Relaxed structures from a DFT study of interstitial O in amorphous InGaZnO4

They can include metastable forms and reference structures, such as a clean host or a free molecule. Learned potentials proposed many of the starting structures, and made any amorphous part.

A periodic cell (Ga24In24O97Zn24, charge -2), relaxed in r2SCAN:
169
Lattice="12.747 0 0 0 12.747 0 0 0 12.747" pbc="T T T"
O 2.552 4.353 0.032
O 9.792 3.371 0.153
O 6.712 3.493 0.215
O 3.755 7.136 0.172
In 7.042 10.241 0.165
In 8.263 1.922 0.25
O 10.423 6.933 0.282
Zn 5.136 2.004 0.504
Ga 10.037 11.571 0.497
O 11.358 0.102 0.639
In 3.3 11.639 0.628
O 5.874 8.511 0.679
O 9.013 9.617 0.654
In 0.272 3.223 0.774
O 0.942 6.641 1.102
O 1.423 12.524 1.165
Zn 3.913 8.794 1.306
O 3.775 0.818 1.432
O 6.544 1.051 1.377
O 12.429 10.218 1.41
Zn 7.009 7.114 1.487
Zn 3.363 4.013 1.744
Zn 10.087 3.724 2.002
Zn 6.587 4.217 2.055
Ga 10.319 6.894 2.095
O 1.798 2.929 2.243
Zn 12.388 12.161 2.151
O 8.954 1.747 2.32
O 4.965 3.227 2.305
Ga 2.142 1.077 2.369
O 11.745 2.745 2.357
O 3.879 10.51 2.431
O 7.067 10.483 2.352
O 9.654 11.498 2.451
In 7.828 12.628 2.488
O 11.156 5.383 2.598
O 8.506 7.267 2.68
In 8.959 9.447 2.804
O 8.325 4.402 2.904
O 6.103 6.037 2.94
Zn 5.115 1.351 3.001
O 3.404 7.834 2.97
O 10.891 8.409 2.979
In 1.497 6.872 3.075
Ga 12.341 9.509 3.089
Ga 5.503 10.663 3.315
O 2.982 5.212 3.363
O 0.589 0.794 3.482
Ga 4.441 6.438 3.598
O 5.889 12.409 3.767
O 1.095 8.829 3.948
O 11.972 11.107 3.939
O 3.258 1.44 3.96
Ga 11.979 2.122 4.07
Ga 8.104 5.893 4.115
Zn 2.978 9.66 4.102
In 8.464 2.561 4.182
In 2.37 3.387 4.452
O 8.366 0.248 4.615
In 11.454 5.216 4.646
In 10.07 11.764 4.636
O 5.115 9.496 4.661
O 10.328 3.333 4.831
O 0.512 6.304 4.839
O 9.015 9.849 4.836
O 6.533 2.042 4.898
Zn 0.441 12.273 4.915
O 0.337 3.421 5.008
O 9.731 6.387 4.969
O 2.395 11.447 5.038
O 11.254 0.794 5.158
Ga 3.24 0.312 5.407
O 7.59 4.603 5.442
O 4.544 6.838 5.379
Ga 6.641 0.22 5.462
O 3.938 3.607 5.803
Zn 5.863 3.576 5.78
O 7.39 7.272 5.808
Ga 5.747 8.221 5.823
In 9.536 8.197 6.04
In 0.606 7.917 6.149
O 11.578 8.945 6.115
O 4.845 12.708 6.149
Zn 3.762 5.531 6.546
O 2.245 1.316 6.609
Zn 9.707 3.874 6.654
O 2.301 8.998 6.73
O 10.139 11.706 6.802
O 0.23 11.971 6.811
O 11.497 4.925 6.853
Zn 1.929 10.843 6.878
Ga 0.267 3.818 6.981
Ga 7.324 5.741 7.014
O 1.969 4.544 7.087
Zn 11.719 10.536 7.128
O 5.665 4.92 7.249
O 7.131 12.265 7.184
In 10.856 0.9 7.311
O 5.563 8.86 7.515
O 12.553 2.131 7.579
O 9.272 2.181 7.579
In 3.243 2.797 7.828
Ga 8.609 11.396 7.814
O 8.44 9.551 7.864
Ga 1.046 0.597 7.965
O 8.666 4.834 7.997
O 10.167 7.239 7.955
In 5.186 12.422 8.143
O 3.575 6.671 8.256
O 0.357 7.15 8.264
In 3.691 8.78 8.384
O 4.913 1.749 8.497
Ga 11.614 5.956 8.487
O 2.238 11.936 8.451
O 6.977 6.757 8.814
Zn 10.019 8.975 8.902
O 0.154 4.456 8.992
O 11.659 9.977 9.027
In 1.87 5.672 9.073
O 11.996 0.31 9.202
In 5.21 5.508 9.188
O 4.549 10.694 9.178
O 1.817 1.813 9.288
In 6.833 8.876 9.275
In 8.635 3.034 9.406
O 3.422 4.22 9.436
O 9.386 11.957 9.408
In 8.929 6.346 9.588
Zn 0.256 8.538 9.712
O 2.1 9.352 9.751
In 12.597 2.507 9.903
O 6.484 3.713 9.879
O 6.042 0.047 10.104
Ga 2.05 11.196 10.119
Ga 11.296 11.54 10.072
Ga 5.848 1.951 10.158
O 10.631 2.969 10.196
O 10.916 5.929 10.23
O 8.892 8.31 10.37
O 4.943 8.181 10.474
Zn 8.031 12.397 10.728
O 6.935 10.393 10.752
Ga 5.167 11.311 10.829
O 7.807 1.688 10.852
O 8.661 4.719 10.874
O 1.872 6.717 10.923
Zn 2.651 1.331 10.992
O 0.443 11.351 11.069
O 3.193 12.189 11.191
Zn 3.758 3.992 11.326
O 5.118 5.418 11.276
Zn 3.027 8.417 11.278
O 4.422 2.159 11.44
Ga 10.502 4.338 11.472
O 12.32 8.368 11.527
Ga 6.935 4.698 11.62
O 10.585 10.783 11.61
O 0.8 1.923 11.832
In 10.212 8.706 11.947
Ga 5.429 7.2 12.015
O 12.246 4.598 12.203
Zn 0.206 0.106 12.325
O 7.1 6.418 12.429
Zn 12.245 6.546 12.352
Zn 0.559 9.794 12.539
Ga 2.234 6.153 12.638
O 5.215 11.213 12.637
O 2.541 9.684 12.715
O 8.384 12.325 12.739

A periodic cell (Ga24In24O97Zn24, charge -2), relaxed in HSE06:
169
Lattice="12.747 0 0 0 12.747 0 0 0 12.747" pbc="T T T"
O 2.589 4.362 0.03
O 9.774 3.374 0.148
O 3.756 7.143 0.147
In 8.255 1.929 0.246
O 6.715 3.494 0.209
In 7.026 10.236 0.16
O 10.422 6.962 0.304
Zn 5.14 1.998 0.498
Ga 10.033 11.592 0.488
O 11.367 0.097 0.64
O 8.985 9.614 0.646
In 3.303 11.632 0.618
O 5.872 8.514 0.674
In 0.256 3.204 0.768
O 0.965 6.63 1.118
O 1.436 12.528 1.155
Zn 3.912 8.789 1.301
O 3.774 0.798 1.436
O 6.551 1.04 1.366
O 12.466 10.215 1.431
Zn 6.995 7.115 1.494
Zn 3.347 4.009 1.761
Zn 10.085 3.732 1.993
Zn 6.572 4.212 2.053
Ga 10.304 6.906 2.111
Zn 12.402 12.146 2.14
O 1.784 2.918 2.225
O 8.942 1.744 2.311
O 4.956 3.201 2.287
O 7.064 10.497 2.347
Ga 2.139 1.076 2.362
O 11.745 2.757 2.361
O 3.89 10.51 2.428
O 9.648 11.497 2.435
In 7.831 12.629 2.479
O 11.129 5.395 2.617
O 8.493 7.27 2.694
In 8.954 9.461 2.792
O 8.314 4.389 2.913
O 6.072 6.024 2.912
Zn 5.092 1.319 2.967
O 3.397 7.821 2.965
O 10.877 8.429 2.966
In 1.498 6.872 3.087
Ga 12.336 9.508 3.1
Ga 5.508 10.67 3.32
O 2.974 5.204 3.385
O 0.587 0.785 3.473
Ga 4.435 6.436 3.603
O 5.888 12.419 3.772
O 1.093 8.825 3.946
O 11.961 11.104 3.945
O 3.242 1.445 3.965
Ga 11.997 2.117 4.062
Ga 8.131 5.879 4.111
Zn 2.973 9.671 4.079
In 8.485 2.548 4.168
In 2.381 3.382 4.47
O 8.367 0.225 4.59
In 10.069 11.762 4.63
In 11.448 5.214 4.651
O 5.125 9.499 4.659
O 10.315 3.345 4.839
O 0.491 6.321 4.835
O 9.037 9.845 4.822
Zn 0.445 12.264 4.907
O 6.599 2.055 4.951
O 0.352 3.411 5.006
O 9.74 6.397 4.966
O 2.405 11.456 5.044
O 11.242 0.805 5.145
Ga 3.251 0.319 5.415
O 7.579 4.646 5.444
O 4.555 6.842 5.377
Ga 6.654 0.23 5.459
O 3.946 3.603 5.816
Zn 5.877 3.583 5.794
O 7.4 7.306 5.839
Ga 5.751 8.23 5.83
In 9.542 8.198 6.028
O 11.579 8.941 6.132
In 0.595 7.912 6.163
O 4.856 12.726 6.153
O 2.257 1.31 6.622
Zn 3.776 5.534 6.557
Zn 9.705 3.876 6.665
O 2.272 8.992 6.76
O 10.133 11.721 6.796
O 0.226 11.974 6.8
O 11.506 4.917 6.85
Zn 1.927 10.846 6.874
Ga 0.272 3.812 6.984
Ga 7.328 5.763 7.015
O 1.973 4.531 7.087
Zn 11.708 10.546 7.133
O 7.14 12.269 7.177
In 10.862 0.904 7.296
O 5.671 4.94 7.255
O 5.547 8.852 7.527
O 12.554 2.125 7.572
O 9.299 2.186 7.607
In 3.24 2.791 7.835
Ga 8.614 11.4 7.816
O 10.164 7.232 7.944
O 8.432 9.562 7.873
Ga 1.041 0.591 7.964
O 8.656 4.837 7.998
In 5.212 12.43 8.138
O 3.57 6.67 8.27
O 0.355 7.136 8.268
In 3.684 8.776 8.39
O 4.9 1.74 8.51
Ga 11.616 5.947 8.483
O 2.202 11.924 8.46
O 6.983 6.762 8.829
Zn 10.012 8.963 8.895
O 0.163 4.445 8.988
O 11.651 9.973 9.028
In 1.871 5.662 9.076
O 11.985 0.305 9.192
In 5.216 5.507 9.182
O 4.54 10.72 9.16
O 1.806 1.812 9.285
In 6.834 8.869 9.268
In 8.645 3.041 9.418
O 3.427 4.221 9.425
O 9.385 11.945 9.412
In 8.935 6.343 9.581
Zn 0.257 8.532 9.72
O 2.107 9.349 9.759
In 12.592 2.497 9.889
O 6.488 3.708 9.876
O 6.054 0.046 10.099
Ga 2.044 11.191 10.124
Ga 11.289 11.533 10.068
Ga 5.852 1.952 10.156
O 10.639 2.963 10.208
O 10.909 5.904 10.211
O 8.911 8.295 10.374
O 4.947 8.192 10.473
O 6.925 10.372 10.748
Zn 8.036 12.41 10.727
O 7.808 1.699 10.848
Ga 5.177 11.304 10.81
O 8.661 4.724 10.869
O 1.865 6.701 10.923
Zn 2.655 1.326 10.979
O 0.438 11.35 11.067
O 3.182 12.186 11.192
Zn 3.782 3.998 11.317
O 5.135 5.428 11.254
Zn 3.029 8.41 11.281
O 4.426 2.159 11.434
Ga 10.505 4.334 11.472
O 12.309 8.367 11.535
Ga 6.939 4.7 11.618
O 10.588 10.783 11.619
O 0.781 1.933 11.824
Ga 5.435 7.206 12.005
In 10.203 8.714 11.954
O 12.227 4.605 12.241
Zn 0.211 0.108 12.321
O 7.086 6.411 12.44
Zn 12.242 6.556 12.401
Zn 0.556 9.795 12.54
Ga 2.241 6.147 12.636
O 5.212 11.21 12.617
O 2.545 9.688 12.716
O 8.393 12.343 12.728
